Relaxed structures: P-43n Ag3PO4(100) on P63mc InN(11-20)

2 cells of Ag3PO4(100) on 2 of InN(11-20), with [011] along [1-101]; the film is strained by +2.5% and −4.3% in the plane and +1.6% along its normal. The learned potential PET-MAD placed the film on the substrate, for up to three pairs of terminations. DFT then relaxed up to 6 Å on each side of the interface, with the rest of the substrate held and the rest of the film rigid, and the same atoms of each slab alone.

The interface (48 Ag, 52 In, 52 N, 64 O and 16 P atoms), relaxed in r2SCAN+rVV10:
232
Lattice="5.723 6.1322 0 -5.723 6.1322 0 0 0 60.48" pbc="T T F"
N 0.711 1.997 7.224
N -2.15 4.13 7.227
N 3.573 4.13 7.227
N 0.712 8.13 7.224
In -0.124 3.882 7.476
In -2.986 8.377 7.473
In 2.737 8.377 7.473
In -0.124 10.014 7.476
In 0.01 0.993 8.976
In -2.851 5.137 8.979
N 0.709 5.1 9.022
In 2.872 5.137 8.979
In 0.01 7.125 8.976
N -2.153 7.163 9.021
N 3.57 7.163 9.021
N 0.709 11.232 9.022
N 0.695 2.032 10.778
N -2.167 4.099 10.778
In 0.003 4.077 10.816
N 3.556 4.099 10.778
In -2.858 8.185 10.815
N 0.695 8.164 10.778
In 2.865 8.185 10.815
In 0.003 10.209 10.816
In 0.011 1.022 12.557
In -2.851 5.11 12.557
N 0.705 5.11 12.557
In 2.872 5.11 12.557
N -2.157 7.154 12.557
In 0.011 7.154 12.557
N 3.566 7.154 12.557
N 0.705 11.242 12.557
N 0.705 2.044 14.327
N -2.157 4.088 14.327
In 0.011 4.088 14.327
N 3.566 4.088 14.327
In -2.851 8.176 14.327
N 0.705 8.176 14.327
In 2.872 8.176 14.327
In 0.011 10.22 14.327
In 0.011 1.022 16.098
In -2.851 5.11 16.098
N 0.705 5.11 16.098
In 2.872 5.11 16.098
N -2.157 7.154 16.098
In 0.011 7.154 16.098
N 3.566 7.154 16.098
N 0.705 11.242 16.098
N 0.705 2.044 17.868
N -2.157 4.088 17.868
In 0.011 4.088 17.868
N 3.566 4.088 17.868
In -2.851 8.176 17.868
N 0.705 8.176 17.868
In 2.872 8.176 17.868
In 0.011 10.22 17.868
In 0.011 1.022 19.638
In -2.851 5.11 19.638
N 0.705 5.11 19.638
In 2.872 5.11 19.638
N -2.157 7.154 19.638
In 0.011 7.154 19.638
N 3.566 7.154 19.638
N 0.705 11.242 19.638
N 0.705 2.044 21.408
N -2.157 4.088 21.408
In 0.011 4.088 21.408
N 3.566 4.088 21.408
In -2.851 8.176 21.408
N 0.705 8.176 21.408
In 2.872 8.176 21.408
In 0.011 10.22 21.408
In 0.011 1.022 23.178
In -2.851 5.11 23.178
N 0.705 5.11 23.178
In 2.872 5.11 23.178
N -2.157 7.154 23.178
In 0.011 7.154 23.178
N 3.566 7.154 23.178
N 0.705 11.242 23.178
N -2.157 4.061 24.914
In 0.003 4.088 24.94
N 3.563 4.067 24.917
In -2.862 8.164 24.934
In 2.869 8.16 24.948
In 0.003 10.212 24.926
N 0.693 2.042 24.974
N 0.699 8.166 24.975
In -2.863 5.064 26.684
N 0.679 5.129 26.716
In 2.834 5.088 26.672
N -2.13 7.084 26.652
N 3.587 7.104 26.7
N 0.705 11.289 26.662
In 0.024 1.048 26.798
In 0.02 7.164 26.793
In -2.828 8.144 28.342
In -0.097 10.236 28.324
N -2.198 4.011 28.412
N 3.541 4.009 28.353
In -0.104 4.057 28.414
In 2.879 8.145 28.416
N 0.768 2.112 28.535
N 0.762 8.265 28.499
Ag 2.217 4.666 29.935
Ag -3.508 4.946 29.9
O -1.903 7.096 30.008
O -0.009 11.646 30.039
O -0.023 5.358 30.194
O 3.733 7.14 30.187
Ag 0.748 8.796 30.613
Ag 1.221 2.101 30.707
P -1.081 6.206 30.953
P 4.697 6.193 30.971
O 3.795 5.128 31.672
Ag -1.297 3.112 31.846
O -2.056 5.305 31.754
Ag 1.911 6.638 31.852
O -0.324 7.077 31.987
O -0.311 0.857 32.069
O -3.513 8.427 32.748
Ag -1.371 9.162 32.658
O 0.884 9.736 32.653
O 0.436 4.05 33.242
O 2.858 8.268 33.359
Ag -2.272 6.286 33.808
P 1.692 9.149 33.844
P 1.419 3.046 33.861
Ag 3.546 5.809 33.95
Ag -5.069 5.925 33.932
Ag 0.603 6.079 34.238
O -3.49 4.199 34.686
O 0.744 8.279 34.74
O 0.694 2.005 34.752
O 2.417 3.843 34.762
Ag -1.368 2.882 35.505
Ag -1.369 9.014 35.505
O -0.512 5.044 36.032
O -2.237 6.854 36.03
O 3.486 6.854 36.03
O -0.512 11.176 36.032
Ag 1.49 4.364 36.926
P -1.374 5.951 36.945
P 4.349 5.951 36.945
Ag -4.239 7.567 36.925
Ag 1.484 7.567 36.925
Ag 1.49 10.496 36.926
O -0.482 0.695 37.854
O -2.268 5.075 37.855
O 3.456 5.075 37.855
O -0.482 6.827 37.854
Ag -1.369 2.885 38.41
Ag -1.369 9.017 38.41
O 0.613 3.811 39.087
O -3.359 8.099 39.074
O 2.364 8.099 39.074
O 0.613 9.943 39.087
P 1.493 2.887 39.964
Ag 0.077 5.949 39.99
Ag -2.786 5.958 39.986
Ag 2.937 5.958 39.986
P 1.493 9.019 39.964
Ag 0.077 12.081 39.99
O 0.609 1.973 40.847
O -3.342 3.793 40.848
O 2.381 3.793 40.848
O 0.609 8.105 40.847
Ag -1.368 2.882 41.581
Ag -1.369 9.014 41.581
O -0.512 5.044 42.108
O -2.237 6.854 42.106
O 3.486 6.854 42.106
O -0.512 11.176 42.108
Ag 1.49 4.364 43.001
P -1.374 5.951 43.021
P 4.349 5.951 43.021
Ag -4.239 7.567 43.001
Ag 1.484 7.567 43.001
Ag 1.49 10.496 43.001
O -0.482 0.695 43.93
O -2.268 5.075 43.931
O 3.456 5.075 43.931
O -0.482 6.827 43.93
Ag -1.369 2.885 44.485
Ag -1.369 9.017 44.485
O 0.613 3.811 45.163
O -3.359 8.099 45.15
O 2.364 8.099 45.15
O 0.613 9.943 45.163
P 1.493 2.887 46.04
P 1.493 9.019 46.04
Ag 0.077 5.949 46.065
Ag -2.786 5.958 46.061
Ag 2.937 5.958 46.061
Ag 0.077 12.081 46.065
O 0.609 1.973 46.923
O -3.342 3.793 46.924
O 2.381 3.793 46.924
O 0.609 8.105 46.923
Ag -1.368 2.882 47.656
Ag -1.369 9.014 47.656
O -0.541 5.119 48.15
O -2.386 6.838 48.194
O 3.399 6.849 48.198
O -0.523 11.222 48.154
Ag 1.454 1.929 49.139
Ag 1.431 4.838 49.093
P -1.446 5.988 49.074
P 4.306 5.967 49.079
Ag 1.399 8.023 49.1
Ag -4.316 4.753 49.155
O -0.524 0.698 50
O -2.271 5.001 49.958
O 3.454 5.016 49.964
O -0.589 6.87 49.993
Ag -1.169 2.915 50.415
Ag -1.18 9.077 50.627
O 2.375 8.32 51.096
O -3.342 8.199 51.249
O 0.658 3.986 51.442
O 0.664 10.184 51.595
Ag -2.495 5.914 52.087
Ag 3.262 6.017 52.143
Ag 0.498 6.075 52.149
P 1.661 3.054 52.234
Ag -5.256 6.187 52.192
P 1.582 9.078 52.224
O 2.636 3.932 52.985
O 0.76 8.043 52.986
O 0.773 2.095 53.14
O -3.099 3.722 53.103
Ag -1.232 2.772 53.249

The strained slab of P-43n Ag3PO4(100) alone (48 Ag, 64 O and 16 P atoms), relaxed in r2SCAN+rVV10:
128
Lattice="5.723 6.1322 0 -5.723 6.1322 0 0 0 38.4" pbc="T T F"
O 3.345 6.783 7.539
O -2.142 6.974 7.498
Ag -1.468 8.999 7.517
O -0.694 10.979 7.582
O -0.617 4.911 7.783
P 4.234 5.915 8.414
Ag -4.205 7.454 8.4
P -1.399 6.019 8.493
Ag 1.363 10.673 8.498
Ag 1.391 4.475 8.627
Ag 1.508 7.38 8.557
O -0.461 0.655 9.197
Ag -1.328 2.944 9.289
O -2.474 5.35 9.412
O -0.477 6.902 9.389
O 3.376 5.122 9.468
Ag -1.394 9.042 10.361
O -3.481 8.316 10.479
O 2.547 8.28 10.601
O 0.614 9.944 10.659
O 0.343 3.843 10.826
P 1.371 2.925 11.529
Ag -5.365 5.94 11.472
Ag 3.227 6.036 11.547
P 1.599 9.076 11.513
Ag 0.376 5.993 11.578
Ag -2.496 6.089 11.55
O 0.619 1.855 12.372
O 2.286 3.781 12.439
O -3.342 3.9 12.436
O 0.736 8.092 12.363
Ag -1.374 2.883 13.153
Ag -1.374 9.015 13.153
O -0.517 5.045 13.681
O -2.243 6.854 13.679
O 3.48 6.854 13.679
O -0.517 11.177 13.681
Ag 1.484 4.364 14.574
P -1.379 5.951 14.594
P 4.344 5.951 14.594
Ag -4.244 7.567 14.574
Ag 1.479 7.568 14.574
Ag 1.484 10.497 14.574
O -0.488 0.696 15.503
O -2.273 5.075 15.504
O 3.45 5.075 15.504
O -0.488 6.828 15.503
Ag -1.374 2.886 16.058
Ag -1.374 9.018 16.058
O 0.608 3.811 16.736
O -3.365 8.1 16.723
O 2.358 8.1 16.723
O 0.608 9.943 16.736
P 1.488 2.887 17.613
Ag 0.072 5.95 17.638
Ag -2.792 5.958 17.634
Ag 2.931 5.958 17.634
P 1.488 9.019 17.613
Ag 0.072 12.082 17.638
O 0.604 1.973 18.496
O -3.348 3.794 18.497
O 2.375 3.794 18.497
O 0.604 8.105 18.496
Ag -1.374 2.883 19.229
Ag -1.374 9.015 19.229
O -0.517 5.045 19.757
O -2.243 6.854 19.754
O 3.48 6.854 19.754
O -0.517 11.177 19.757
Ag 1.484 4.364 20.65
Ag -4.244 7.567 20.65
Ag 1.479 7.568 20.65
Ag 1.484 10.497 20.65
P -1.379 5.951 20.67
P 4.344 5.951 20.67
O -0.488 0.696 21.579
O -2.273 5.075 21.58
O 3.45 5.075 21.58
O -0.488 6.828 21.579
Ag -1.374 2.886 22.134
Ag -1.374 9.018 22.134
O 0.608 3.811 22.812
O -3.365 8.1 22.799
O 2.358 8.1 22.799
O 0.608 9.943 22.812
P 1.488 2.887 23.689
Ag 0.072 5.95 23.714
Ag -2.792 5.958 23.71
Ag 2.931 5.958 23.71
P 1.488 9.019 23.689
Ag 0.072 12.082 23.714
O 0.604 1.973 24.571
O -3.348 3.794 24.573
O 2.375 3.794 24.573
O 0.604 8.105 24.571
Ag -1.374 2.883 25.305
Ag -1.374 9.015 25.305
O -0.546 5.12 25.799
O -2.391 6.839 25.843
O 3.394 6.849 25.847
O -0.528 11.222 25.802
Ag 1.426 4.839 26.742
P -1.452 5.989 26.722
P 4.301 5.968 26.728
Ag 1.394 8.023 26.749
Ag 1.449 1.93 26.788
Ag -4.321 4.754 26.804
O -0.53 0.698 27.648
O -2.276 5.002 27.606
O 3.449 5.016 27.613
O -0.594 6.871 27.642
Ag -1.174 2.916 28.063
Ag -1.185 9.078 28.276
O 2.37 8.321 28.745
O -3.347 8.199 28.897
O 0.653 3.987 29.09
O 0.659 10.184 29.244
Ag -2.501 5.915 29.735
Ag 3.257 6.018 29.791
Ag 0.492 6.075 29.798
Ag -5.262 6.188 29.84
P 1.655 3.054 29.882
P 1.577 9.079 29.872
O 2.631 3.932 30.634
O 0.754 8.043 30.635
O 0.767 2.095 30.789
O -3.105 3.723 30.752
Ag -1.237 2.772 30.898
